Relaxed structures from a DFT study of these cases:
- a Ge dangling bond (backed by two Si and one Ge) with added H near the interface of SiO2 on relaxed Si0.5Ge0.5(001)
- a Ge dangling bond (backed by two Si and one Ge) near the interface of SiO2 on relaxed Si0.5Ge0.5(001)

They can include metastable forms and reference structures, such as a clean host or a free molecule. Learned potentials proposed many of the starting structures, and made any amorphous part.

A periodic cell (Ge47H5O72Si89, net moment 1 μB), relaxed in r2SCAN:
213
Lattice="11.1006 0 0 0 11.1006 0 0.0499 0.6202 30.3851" pbc="T T T"
O 10.416 5.556 0.113
O 10.946 0.378 0.311
O 5.357 9.203 0.398
O 3.514 10.974 0.441
Ge 6.62 1.19 0.507
Ge 1.664 7.345 0.47
Si 4.677 4.801 0.696
Si 6.6 6.319 0.726
Si 0.951 1.489 0.791
Si 9.916 10.297 0.802
Si 9.499 4.465 0.893
Si 5.837 8.322 1.7
Si 2.696 0.339 1.82
Ge 5.608 2.952 1.912
Si 2.83 5.763 1.864
Ge 0.092 8.588 1.922
Si 8.217 0.199 2.023
Ge 10.948 3.052 2.086
Si 8.178 5.669 2.313
Ge 4.213 7.205 3.214
Ge 4.107 1.61 3.284
Si 1.418 4.404 3.278
Ge 9.712 7.2 3.34
Si 6.964 9.783 3.272
Si 1.517 9.916 3.3
Ge 9.582 1.591 3.452
Si 6.917 4.189 3.541
Ge 5.518 0.101 4.636
Ge 0.022 0.143 4.696
Si 2.738 3.013 4.668
Ge 0.013 5.736 4.71
Ge 5.489 5.701 4.72
Si 2.844 8.55 4.694
Si 8.357 8.579 4.729
Si 8.309 2.939 4.916
Ge 1.417 1.585 6.092
Si 4.056 4.354 6.088
Ge 1.444 7.141 6.087
Ge 6.975 7.14 6.051
Si 4.15 9.901 6.111
Si 9.714 9.904 6.132
Ge 6.924 1.475 6.15
Si 9.715 4.363 6.151
Ge 5.456 2.954 7.425
Si 8.329 5.768 7.447
Si 2.781 0.155 7.49
Ge 0.026 2.99 7.522
Si 2.751 5.71 7.507
Ge 0.028 8.533 7.514
Ge 5.571 8.541 7.484
Si 8.335 11.221 7.535
Si 6.722 4.558 8.628
Ge 9.769 1.49 8.896
Ge 4.131 1.555 8.911
Si 1.428 4.339 8.912
Ge 4.116 7.145 8.868
Ge 9.691 7.105 8.904
Si 1.456 9.88 8.909
Si 6.982 9.868 8.908
H 7.663 3.639 9.604
Si 2.79 2.978 10.29
Ge 5.499 5.74 10.262
Ge 11.099 5.663 10.295
Si 2.795 8.525 10.288
Si 8.328 8.515 10.286
Ge 0.065 11.213 10.317
Ge 5.589 11.249 10.292
Si 8.63 2.696 10.555
Ge 1.466 1.578 11.715
Si 4.159 4.324 11.667
Ge 1.446 7.061 11.669
Ge 6.979 7.083 11.669
Si 4.188 9.867 11.668
Si 9.695 9.858 11.659
Ge 7.011 1.497 11.776
Si 9.787 4.288 11.774
Si 8.327 5.646 13.043
Ge 11.084 8.461 13.004
Si 2.866 11.248 13.043
Ge 5.618 3.039 13.069
Si 2.788 5.628 13.09
Ge 5.561 8.486 13.089
Si 8.385 11.182 13.12
Ge 0.099 2.986 13.187
Si 1.404 9.871 14.28
Ge 4.278 1.565 14.439
Ge 9.727 6.977 14.426
Ge 9.723 1.558 14.499
Si 6.953 4.433 14.529
Ge 4.088 7.073 14.472
Si 7.043 9.791 14.464
Si 1.509 4.305 14.621
Si 2.64 8.506 15.733
Si 8.336 3.019 15.822
Si 8.406 8.416 15.806
Ge 0.098 11.198 15.795
Ge 5.729 11.217 15.829
Si 2.869 2.847 15.935
Ge 0.076 5.722 15.988
Ge 5.525 5.824 15.973
Ge 3.761 10.235 16.88
Si 2.028 0.828 16.995
Si 10.208 9.387 16.973
Si 0.853 7.743 17.103
Si 7.143 1.545 17.167
Ge 9.829 4.144 17.35
Si 4.25 4.252 17.28
Si 6.965 7.286 17.295
H 10.816 3.071 17.83
O 8.38 0.899 18.07
O 7.614 6.157 18.265
O 6.389 8.44 18.328
H 3.951 9.848 18.339
Si 5.52 2.623 18.443
O 3.282 5.068 18.38
O 9.81 9.819 18.52
O 1.845 0.724 18.657
O 1.077 7.65 18.753
O 4.343 1.551 18.856
Si 8.808 5.446 19.088
Si 8.919 10.983 19.205
O 0.875 5.188 19.543
Si 2.897 1.544 19.579
O 2.223 2.995 19.628
Si 2.359 4.576 19.623
O 9.837 6.61 19.588
O 6.222 3.085 19.832
Si 0.335 6.689 19.824
Si 6.557 9.08 19.809
O 7.593 10.314 19.858
O 9.851 0.664 20.295
O 5.111 9.608 20.348
O 8.133 4.772 20.409
Si 6.691 4.202 20.885
O 5.553 5.353 20.914
O 7.07 7.956 20.878
O 3.152 1.025 21.072
O 2.967 4.99 21.053
O 3.894 7.404 21.099
O 0.659 7.151 21.332
Si 4.186 5.886 21.576
Si 4.314 8.892 21.574
Si 10.399 11.392 21.781
O 3.015 9.716 22.035
O 9.886 9.878 21.997
O 0.899 11.386 22.052
Si 2.498 11.243 22.245
O 6.83 3.472 22.306
Si 6.83 7.938 22.484
O 5.412 8.697 22.775
O 9.73 1.276 22.862
Si 0.526 6.907 22.92
O 6.824 6.427 23.04
O 4.189 5.779 23.191
O 10.991 5.466 23.275
O 7.998 8.662 23.286
Si 9.526 9.106 23.359
O 1.957 7.062 23.635
O 10.615 7.962 23.58
O 3.039 0.632 23.688
Si 6.5 3.047 23.823
O 5.089 2.281 23.933
Si 9.212 1.975 24.218
O 9.684 3.492 24.16
O 7.601 1.967 24.3
Si 3.194 6.323 24.35
Si 10.063 4.994 24.512
Si 7.133 5.916 24.552
O 9.569 10.054 24.629
Si 3.986 1.42 24.741
O 6.54 4.412 24.715
O 8.736 5.892 24.707
O 2.72 5.064 25.227
O 3.93 7.401 25.294
O 3.055 2.476 25.522
O 9.789 1.298 25.572
O 6.503 6.975 25.611
O 4.673 11.537 25.844
O 10.872 5.062 25.902
Si 10.134 10.85 25.873
O 0.637 10.657 26.014
Si 3.124 3.901 26.26
Si 5.164 7.578 26.326
O 5.235 9.137 26.767
O 4.569 4.175 26.926
Si 4.479 10.535 27.115
O 9.446 10.264 27.218
O 2.888 10.295 27.307
Si 1.417 10.916 27.415
O 2.112 3.879 27.493
Si 10.591 5.035 27.485
O 1.349 1.393 27.701
O 4.926 6.691 27.659
O 9.086 5.552 27.807
O 10.779 3.523 28.079
Si 5.125 5.139 28.094
O 6.677 4.714 28.239
O 0.55 6.058 28.175
Si 1.157 2.871 28.29
O 4.996 11.158 28.535
Si 10.129 9.706 28.574
O 0.595 10.164 28.589
O 10.171 8.108 28.73
Si 7.948 5.403 28.944
Si 0.139 7.058 29.385
O 4.383 4.964 29.523
H 7.369 2.328 29.644
O 7.421 6.803 29.619
O 1.578 2.855 29.842
O 9.303 10.331 29.809
O 8.55 4.449 30.127
Si 5.032 11.28 30.174
H 2.745 8.963 30.332

A periodic cell (Ge47H5O72Si89, charge +1), relaxed in r2SCAN:
213
Lattice="11.1006 0 0 0 11.1006 0 0.0499 0.6202 30.3851" pbc="T T T"
O 10.455 5.539 0.124
O 10.962 0.363 0.323
O 5.376 9.186 0.403
O 3.543 10.962 0.437
Ge 6.656 1.153 0.506
Ge 1.695 7.322 0.459
Si 4.702 4.779 0.688
Si 6.622 6.297 0.72
Si 0.971 1.474 0.786
Si 9.937 10.274 0.798
Si 9.531 4.444 0.886
Si 5.861 8.299 1.695
Si 2.719 0.324 1.807
Ge 5.647 2.929 1.894
Si 2.858 5.741 1.862
Ge 0.121 8.564 1.906
Si 8.24 0.158 2.036
Ge 10.983 3.036 2.095
Si 8.201 5.642 2.305
Ge 4.24 7.18 3.216
Ge 4.147 1.589 3.265
Si 1.467 4.38 3.29
Ge 9.745 7.166 3.319
Si 6.988 9.736 3.286
Si 1.545 9.892 3.282
Ge 9.605 1.57 3.442
Si 6.941 4.166 3.535
Ge 5.537 11.173 4.625
Ge 0.046 0.12 4.67
Si 2.818 2.996 4.676
Ge 0.044 5.717 4.699
Ge 5.516 5.675 4.724
Si 2.867 8.53 4.685
Si 8.377 8.498 4.734
Si 8.334 2.917 4.907
Ge 1.477 1.548 6.046
Ge 6.93 1.466 6.13
Si 4.124 4.333 6.134
Si 9.733 4.353 6.134
Ge 1.472 7.12 6.079
Ge 7.001 7.07 6.095
Si 9.747 9.848 6.089
Si 4.173 9.875 6.105
Ge 0.115 3.011 7.445
Ge 5.544 2.94 7.504
Si 2.773 5.694 7.507
Si 8.36 5.692 7.518
Ge 0.052 8.51 7.503
Ge 5.59 8.516 7.481
Si 8.31 11.138 7.455
Si 2.807 11.233 7.483
Ge 9.982 1.283 8.611
Ge 4.132 1.546 8.906
Si 1.444 4.34 8.925
Si 6.942 4.357 8.877
Ge 4.153 7.11 8.872
Ge 9.705 7.111 8.9
Si 1.484 9.851 8.895
Si 6.981 9.854 8.916
H 9.087 2.254 9.632
Si 2.803 2.981 10.293
Ge 5.539 5.709 10.282
Ge 11.102 5.681 10.291
Si 2.821 8.496 10.292
Si 8.326 8.508 10.286
Ge 0.099 11.183 10.332
Ge 5.572 11.244 10.288
Si 8.158 3.161 10.5
Ge 1.453 1.609 11.711
Si 4.143 4.345 11.683
Ge 1.435 7.077 11.678
Ge 6.954 7.116 11.688
Si 4.168 9.878 11.674
Si 9.672 9.87 11.652
Ge 6.947 1.553 11.758
Si 9.718 4.371 11.761
Ge 11.068 8.486 13.006
Si 2.84 11.266 13.045
Ge 0.028 2.998 13.147
Ge 5.568 3.062 13.107
Si 2.765 5.649 13.098
Si 8.299 5.709 13.081
Ge 5.532 8.514 13.102
Si 8.374 11.243 13.085
Si 1.387 9.889 14.285
Ge 9.708 7.025 14.448
Si 7.02 9.849 14.436
Ge 4.235 1.579 14.46
Ge 9.698 1.579 14.507
Si 6.932 4.456 14.544
Ge 4.069 7.09 14.484
Si 1.451 4.324 14.592
Si 2.619 8.524 15.74
Si 8.317 3.043 15.832
Si 8.377 8.476 15.797
Ge 0.077 11.214 15.794
Ge 5.705 11.245 15.835
Si 2.812 2.869 15.929
Ge 0.047 5.744 15.991
Ge 5.503 5.843 15.987
Ge 3.742 10.252 16.886
Si 2.001 0.845 17
Si 10.184 9.41 16.98
Si 0.832 7.761 17.11
Si 7.126 1.565 17.177
Si 4.213 4.266 17.276
Si 6.944 7.323 17.289
Ge 9.814 4.163 17.358
H 10.81 3.089 17.816
O 8.364 0.915 18.069
O 7.628 6.197 18.233
O 6.367 8.467 18.323
H 3.935 9.865 18.344
Si 5.488 2.634 18.44
O 3.26 5.082 18.381
O 9.79 9.839 18.522
O 1.817 0.736 18.655
O 4.313 1.557 18.837
O 1.058 7.664 18.753
Si 8.793 5.474 19.088
Si 8.899 11.002 19.214
O 0.857 5.199 19.535
Si 2.874 1.552 19.582
O 2.205 3.005 19.621
Si 2.339 4.586 19.628
O 9.825 6.627 19.597
O 6.182 3.104 19.824
Si 0.324 6.701 19.833
Si 6.536 9.098 19.812
O 7.569 10.336 19.856
O 9.834 0.679 20.3
O 5.088 9.618 20.347
O 8.101 4.789 20.387
Si 6.665 4.215 20.882
O 5.532 5.368 20.911
O 7.056 7.968 20.868
O 3.142 1.029 21.067
O 2.948 4.997 21.056
O 3.869 7.413 21.092
O 0.662 7.157 21.335
Si 4.166 5.899 21.577
Si 4.295 8.896 21.575
Si 10.389 11.396 21.784
O 2.997 9.722 22.035
O 9.888 9.877 21.99
O 0.889 11.402 22.045
Si 2.487 11.25 22.246
O 6.821 3.475 22.294
Si 6.82 7.945 22.478
O 5.397 8.694 22.769
O 9.715 1.268 22.87
Si 0.52 6.904 22.923
O 6.83 6.432 23.027
O 4.181 5.793 23.189
O 10.991 5.458 23.263
O 7.984 8.681 23.274
Si 9.518 9.106 23.351
O 1.946 7.064 23.648
O 10.595 7.951 23.571
O 3.033 0.636 23.686
Si 6.492 3.05 23.815
O 5.082 2.282 23.924
Si 9.204 1.97 24.227
O 9.693 3.482 24.169
O 7.594 1.974 24.298
Si 3.187 6.326 24.358
Si 10.066 4.988 24.505
Si 7.135 5.916 24.539
O 9.574 10.047 24.626
Si 3.987 1.418 24.737
O 6.531 4.417 24.702
O 8.736 5.883 24.699
O 2.723 5.058 25.228
O 3.927 7.396 25.308
O 3.06 2.47 25.528
O 9.774 1.287 25.581
O 6.507 6.977 25.597
O 4.678 11.531 25.835
O 10.882 5.066 25.891
Si 10.134 10.841 25.872
O 0.639 10.658 26.014
Si 3.135 3.897 26.259
Si 5.173 7.573 26.323
O 5.245 9.131 26.764
O 4.584 4.171 26.92
Si 4.487 10.528 27.104
O 9.453 10.24 27.217
O 2.897 10.29 27.307
Si 1.425 10.909 27.411
O 2.131 3.875 27.5
Si 10.607 5.027 27.472
O 1.361 1.384 27.71
O 4.955 6.684 27.662
O 9.103 5.544 27.804
O 10.793 3.517 28.07
Si 5.144 5.13 28.087
O 6.692 4.692 28.249
O 0.566 6.047 28.17
Si 1.17 2.866 28.285
O 5.013 11.144 28.53
Si 10.141 9.691 28.57
O 0.605 10.151 28.587
O 10.185 8.094 28.749
Si 7.97 5.382 28.939
Si 0.159 7.041 29.381
O 4.399 4.955 29.518
O 7.447 6.782 29.622
H 7.439 2.287 29.662
O 1.584 2.852 29.843
O 9.317 10.318 29.809
O 8.583 4.43 30.122
Si 5.055 11.259 30.163
H 2.779 8.945 30.342

A periodic cell (Ge47H5O72Si89, charge +1), relaxed in r2SCAN:
213
Lattice="11.1006 0 0 0 11.1006 0 0.0499 0.6202 30.3851" pbc="T T T"
O 10.431 5.545 0.125
O 10.942 0.363 0.319
O 5.362 9.182 0.401
O 3.525 10.956 0.44
Ge 6.633 1.154 0.514
Ge 1.677 7.322 0.464
Si 4.686 4.777 0.687
Si 6.608 6.292 0.719
Si 0.953 1.472 0.783
Si 9.919 10.273 0.797
Si 9.514 4.443 0.886
Si 5.845 8.294 1.693
Si 2.698 0.32 1.808
Ge 5.618 2.926 1.903
Si 2.841 5.738 1.861
Ge 0.101 8.565 1.911
Si 8.222 0.158 2.036
Ge 10.965 3.034 2.091
Si 8.184 5.637 2.305
Ge 4.224 7.179 3.214
Ge 4.113 1.587 3.274
Si 1.444 4.38 3.286
Ge 9.723 7.165 3.321
Si 6.97 9.733 3.284
Si 1.524 9.894 3.288
Ge 9.588 1.569 3.441
Si 6.923 4.162 3.535
Ge 5.515 11.169 4.619
Ge 0.028 0.122 4.678
Si 2.768 2.988 4.685
Ge 0.027 5.718 4.698
Ge 5.499 5.674 4.72
Si 2.85 8.529 4.684
Si 8.361 8.504 4.736
Si 8.316 2.914 4.907
Ge 6.918 1.445 6.123
Ge 1.422 1.56 6.08
Si 4.089 4.333 6.112
Si 9.728 4.346 6.132
Ge 1.455 7.122 6.08
Ge 6.984 7.072 6.09
Si 4.151 9.876 6.104
Si 9.723 9.858 6.093
Ge 5.508 2.929 7.46
Ge 0.032 2.978 7.499
Si 2.756 5.692 7.502
Si 8.349 5.685 7.499
Ge 0.036 8.522 7.498
Ge 5.574 8.514 7.475
Si 2.778 11.237 7.478
Si 8.324 11.159 7.469
Ge 9.718 1.472 8.807
Si 6.924 4.331 8.827
Ge 4.118 1.542 8.896
Si 1.43 4.323 8.907
Ge 4.145 7.104 8.866
Ge 9.689 7.113 8.89
Si 1.438 9.888 8.9
Si 6.974 9.854 8.892
Si 8.122 2.72 10.046
Si 2.796 2.98 10.287
Ge 0.057 5.735 10.265
Ge 5.546 5.685 10.268
Si 2.814 8.523 10.274
Si 8.323 8.518 10.277
Ge 0.025 11.243 10.305
Ge 5.557 11.225 10.272
H 9.195 3.523 10.931
Si 9.686 9.868 11.645
Ge 6.954 1.53 11.729
Ge 1.451 1.595 11.696
Si 4.147 4.338 11.673
Ge 1.473 7.106 11.686
Ge 6.956 7.11 11.661
Si 4.167 9.871 11.67
Si 9.932 4.544 11.923
Ge 11.081 8.491 13.004
Si 2.847 11.266 13.038
Ge 5.594 3.057 13.075
Si 2.789 5.651 13.098
Si 8.284 5.718 13.087
Ge 5.545 8.508 13.091
Si 8.385 11.234 13.07
Ge 0.107 2.989 13.206
Si 1.398 9.892 14.286
Ge 4.262 1.578 14.44
Ge 9.732 7.024 14.448
Si 7.033 9.845 14.428
Ge 9.7 1.581 14.501
Si 6.94 4.439 14.543
Ge 4.086 7.093 14.485
Si 1.506 4.337 14.632
Si 2.631 8.526 15.739
Si 8.329 3.04 15.837
Si 8.393 8.476 15.794
Ge 0.089 11.222 15.792
Ge 5.718 11.24 15.825
Si 2.862 2.867 15.938
Ge 0.065 5.744 16.003
Ge 5.52 5.842 15.984
Ge 3.756 10.255 16.881
Si 2.019 0.85 16.996
Si 10.198 9.415 16.978
Si 0.845 7.769 17.112
Si 7.136 1.557 17.175
Si 4.246 4.268 17.29
Si 6.961 7.32 17.287
Ge 9.826 4.16 17.365
H 10.82 3.083 17.819
O 8.375 0.909 18.065
O 7.641 6.192 18.231
O 6.381 8.463 18.32
H 3.951 9.875 18.34
O 3.277 5.085 18.38
Si 5.511 2.631 18.451
O 9.8 9.836 18.521
O 1.834 0.736 18.651
O 4.328 1.561 18.846
O 1.069 7.674 18.755
Si 8.803 5.474 19.093
Si 8.909 10.999 19.214
O 0.87 5.207 19.526
Si 2.884 1.556 19.581
O 2.213 3.008 19.61
Si 2.35 4.589 19.624
O 9.836 6.63 19.593
O 6.219 3.09 19.832
Si 0.335 6.706 19.832
Si 6.545 9.093 19.81
O 7.578 10.331 19.855
O 9.842 0.678 20.298
O 5.095 9.613 20.34
O 8.112 4.797 20.396
Si 6.68 4.211 20.89
O 5.536 5.354 20.909
O 7.061 7.963 20.867
O 3.143 1.036 21.069
O 2.953 4.995 21.054
O 3.882 7.407 21.094
O 0.669 7.158 21.335
Si 4.174 5.892 21.579
Si 4.303 8.895 21.571
Si 10.394 11.397 21.785
O 3.004 9.722 22.025
O 9.888 9.88 21.989
O 0.894 11.398 22.046
Si 2.492 11.249 22.244
O 6.832 3.476 22.304
Si 6.824 7.942 22.478
O 5.405 8.7 22.766
O 9.72 1.273 22.866
Si 0.527 6.909 22.925
O 6.823 6.43 23.029
O 4.184 5.784 23.191
O 10.995 5.464 23.266
O 7.993 8.67 23.272
Si 9.523 9.108 23.352
O 1.955 7.066 23.644
O 10.608 7.961 23.574
O 3.04 0.631 23.684
Si 6.498 3.049 23.824
O 5.089 2.28 23.93
Si 9.212 1.973 24.226
O 9.695 3.487 24.163
O 7.601 1.973 24.305
Si 3.191 6.323 24.358
Si 10.067 4.992 24.505
Si 7.135 5.917 24.542
O 9.567 10.054 24.623
Si 3.989 1.417 24.739
O 6.535 4.417 24.709
O 8.738 5.888 24.693
O 2.717 5.059 25.228
O 3.933 7.394 25.304
O 3.055 2.471 25.52
O 9.787 1.291 25.578
O 6.51 6.979 25.601
O 4.672 11.531 25.841
O 10.878 5.069 25.893
Si 10.133 10.842 25.871
O 0.637 10.648 26.012
Si 3.127 3.895 26.257
Si 5.174 7.572 26.326
O 5.243 9.13 26.767
O 4.575 4.169 26.918
Si 4.482 10.526 27.109
O 9.448 10.246 27.214
O 2.892 10.283 27.308
Si 1.421 10.903 27.411
O 2.122 3.87 27.496
Si 10.598 5.024 27.474
O 1.357 1.379 27.704
O 4.95 6.681 27.661
O 9.092 5.54 27.802
O 10.784 3.51 28.064
Si 5.136 5.126 28.087
O 6.683 4.686 28.246
O 0.555 6.04 28.178
Si 1.161 2.86 28.281
O 5.002 11.145 28.534
Si 10.132 9.69 28.569
O 0.597 10.151 28.588
O 10.177 8.093 28.738
Si 7.959 5.378 28.938
Si 0.145 7.04 29.383
O 4.388 4.951 29.516
O 7.433 6.777 29.62
H 7.409 2.296 29.67
O 1.571 2.845 29.84
O 9.305 10.313 29.806
O 8.572 4.426 30.12
Si 5.04 11.258 30.168
H 2.762 8.944 30.346

A periodic cell (Ge47H5O72Si89, net moment 1 μB), relaxed in r2SCAN:
213
Lattice="11.1006 0 0 0 11.1006 0 0.0499 0.6202 30.3851" pbc="T T T"
O 10.429 5.541 0.123
O 10.952 0.36 0.324
O 5.366 9.184 0.405
O 3.528 10.96 0.443
Ge 6.64 1.161 0.518
Ge 1.678 7.322 0.481
Si 4.69 4.781 0.702
Si 6.611 6.299 0.736
Si 0.959 1.473 0.797
Si 9.925 10.274 0.81
Si 9.516 4.445 0.903
Si 5.847 8.302 1.707
Si 2.707 0.323 1.821
Ge 5.627 2.931 1.913
Si 2.844 5.74 1.878
Ge 0.102 8.563 1.928
Si 8.229 0.166 2.044
Ge 10.969 3.035 2.104
Si 8.188 5.644 2.321
Ge 4.227 7.183 3.226
Ge 4.127 1.588 3.284
Si 1.446 4.381 3.305
Ge 9.727 7.168 3.349
Si 6.975 9.745 3.293
Si 1.529 9.895 3.298
Ge 9.593 1.57 3.46
Si 6.929 4.165 3.551
Ge 5.528 11.178 4.641
Ge 0.038 0.123 4.695
Si 2.786 2.991 4.693
Ge 0.021 5.707 4.728
Ge 5.505 5.681 4.736
Si 2.852 8.529 4.697
Si 8.366 8.525 4.751
Si 8.321 2.918 4.927
Ge 1.444 1.563 6.082
Si 4.098 4.337 6.133
Ge 1.454 7.122 6.093
Ge 6.993 7.087 6.094
Si 4.158 9.877 6.115
Si 9.727 9.874 6.124
Ge 6.924 1.457 6.155
Si 9.722 4.336 6.176
Ge 0.044 2.94 7.516
Ge 5.517 2.944 7.495
Si 2.75 5.688 7.518
Si 8.318 5.691 7.519
Ge 0.032 8.512 7.518
Ge 5.578 8.517 7.484
Si 2.788 11.236 7.486
Si 8.332 11.18 7.512
Ge 4.125 1.541 8.907
Ge 9.737 1.468 8.869
Si 1.413 4.323 8.921
Si 6.913 4.344 8.87
Ge 4.138 7.111 8.87
Ge 9.691 7.091 8.91
Si 1.449 9.878 8.902
Si 6.978 9.855 8.904
H 9.371 3.975 9.158
Si 8.486 3.095 10.156
Si 2.792 2.978 10.289
Ge 5.527 5.698 10.273
Ge 11.107 5.677 10.319
Si 2.819 8.526 10.28
Si 8.325 8.511 10.283
Ge 0.046 11.215 10.315
Ge 5.601 11.262 10.283
Ge 1.448 1.59 11.704
Ge 7.049 1.607 11.659
Si 4.142 4.338 11.676
Ge 1.458 7.088 11.663
Ge 6.962 7.098 11.673
Si 4.19 9.889 11.661
Si 9.69 9.859 11.653
Si 9.722 4.331 11.757
Ge 5.629 3.061 13.046
Ge 11.085 8.477 13.001
Si 2.855 11.265 13.031
Si 8.387 11.252 13.049
Ge 0.048 2.998 13.148
Si 2.777 5.651 13.089
Si 8.313 5.684 13.063
Ge 5.549 8.51 13.084
Si 1.401 9.887 14.275
Ge 4.281 1.581 14.413
Ge 9.72 7.012 14.43
Si 7.037 9.854 14.409
Ge 9.712 1.572 14.49
Si 6.943 4.452 14.53
Ge 4.083 7.093 14.472
Si 1.469 4.325 14.585
Si 2.632 8.522 15.732
Si 8.329 3.036 15.816
Si 8.395 8.478 15.777
Ge 0.092 11.215 15.783
Ge 5.725 11.243 15.811
Si 2.852 2.871 15.898
Ge 0.06 5.741 15.982
Ge 5.517 5.845 15.973
Ge 3.76 10.257 16.864
Si 2.023 0.85 16.974
Si 10.2 9.409 16.968
Si 0.844 7.759 17.102
Si 7.138 1.562 17.161
Ge 9.822 4.16 17.344
Si 4.232 4.268 17.262
Si 6.96 7.325 17.271
H 10.811 3.088 17.824
O 8.367 0.915 18.073
O 7.64 6.205 18.23
O 6.381 8.465 18.316
H 3.956 9.884 18.326
Si 5.506 2.638 18.423
O 3.272 5.07 18.378
O 9.802 9.838 18.515
O 1.836 0.742 18.635
O 4.331 1.566 18.838
O 1.07 7.662 18.752
Si 8.804 5.471 19.075
Si 8.91 10.998 19.205
O 0.868 5.196 19.536
Si 2.888 1.551 19.568
O 2.211 3 19.635
Si 2.349 4.58 19.622
O 9.835 6.623 19.596
O 6.202 3.105 19.813
Si 0.333 6.698 19.825
Si 6.549 9.093 19.803
O 7.586 10.326 19.861
O 9.843 0.674 20.298
O 5.101 9.615 20.344
O 8.111 4.796 20.385
Si 6.677 4.215 20.871
O 5.54 5.365 20.911
O 7.061 7.962 20.865
O 3.152 1.019 21.055
O 2.955 4.997 21.052
O 3.88 7.411 21.096
O 0.667 7.152 21.333
Si 4.173 5.895 21.575
Si 4.307 8.896 21.57
Si 10.399 11.396 21.78
O 3.009 9.72 22.036
O 9.897 9.879 21.995
O 0.9 11.399 22.044
Si 2.498 11.25 22.237
O 6.826 3.476 22.288
Si 6.827 7.942 22.472
O 5.408 8.697 22.768
O 9.731 1.272 22.868
Si 0.525 6.902 22.92
O 6.829 6.431 23.029
O 4.184 5.786 23.189
O 10.994 5.459 23.271
O 7.995 8.672 23.269
Si 9.526 9.105 23.353
O 1.951 7.061 23.645
O 10.606 7.953 23.573
O 3.042 0.639 23.679
Si 6.499 3.05 23.808
O 5.091 2.279 23.923
Si 9.213 1.971 24.224
O 9.699 3.484 24.175
O 7.601 1.974 24.288
Si 3.191 6.322 24.356
Si 10.069 4.991 24.513
Si 7.135 5.916 24.54
O 9.569 10.044 24.63
Si 3.992 1.418 24.737
O 6.536 4.415 24.699
O 8.737 5.885 24.699
O 2.724 5.059 25.231
O 3.931 7.396 25.302
O 3.065 2.474 25.523
O 9.775 1.284 25.579
O 6.507 6.976 25.599
O 4.677 11.533 25.839
O 10.877 5.072 25.901
Si 10.132 10.838 25.876
O 0.636 10.653 26.013
Si 3.133 3.897 26.264
Si 5.172 7.573 26.325
O 5.243 9.133 26.763
O 4.58 4.174 26.926
Si 4.485 10.53 27.111
O 9.451 10.243 27.221
O 2.893 10.289 27.299
Si 1.422 10.909 27.411
O 2.126 3.87 27.501
Si 10.599 5.029 27.485
O 1.357 1.384 27.701
O 4.948 6.686 27.661
O 9.094 5.542 27.812
O 10.787 3.513 28.069
Si 5.139 5.133 28.097
O 6.688 4.697 28.25
O 0.56 6.044 28.182
Si 1.164 2.862 28.291
O 5.002 11.144 28.536
Si 10.138 9.692 28.578
O 0.603 10.154 28.587
O 10.185 8.094 28.742
Si 7.961 5.385 28.954
Si 0.151 7.042 29.395
O 4.392 4.96 29.524
O 7.434 6.784 29.63
H 7.409 2.291 29.663
O 1.575 2.843 29.846
O 9.313 10.318 29.813
O 8.571 4.43 30.132
Si 5.044 11.261 30.177
H 2.759 8.943 30.348
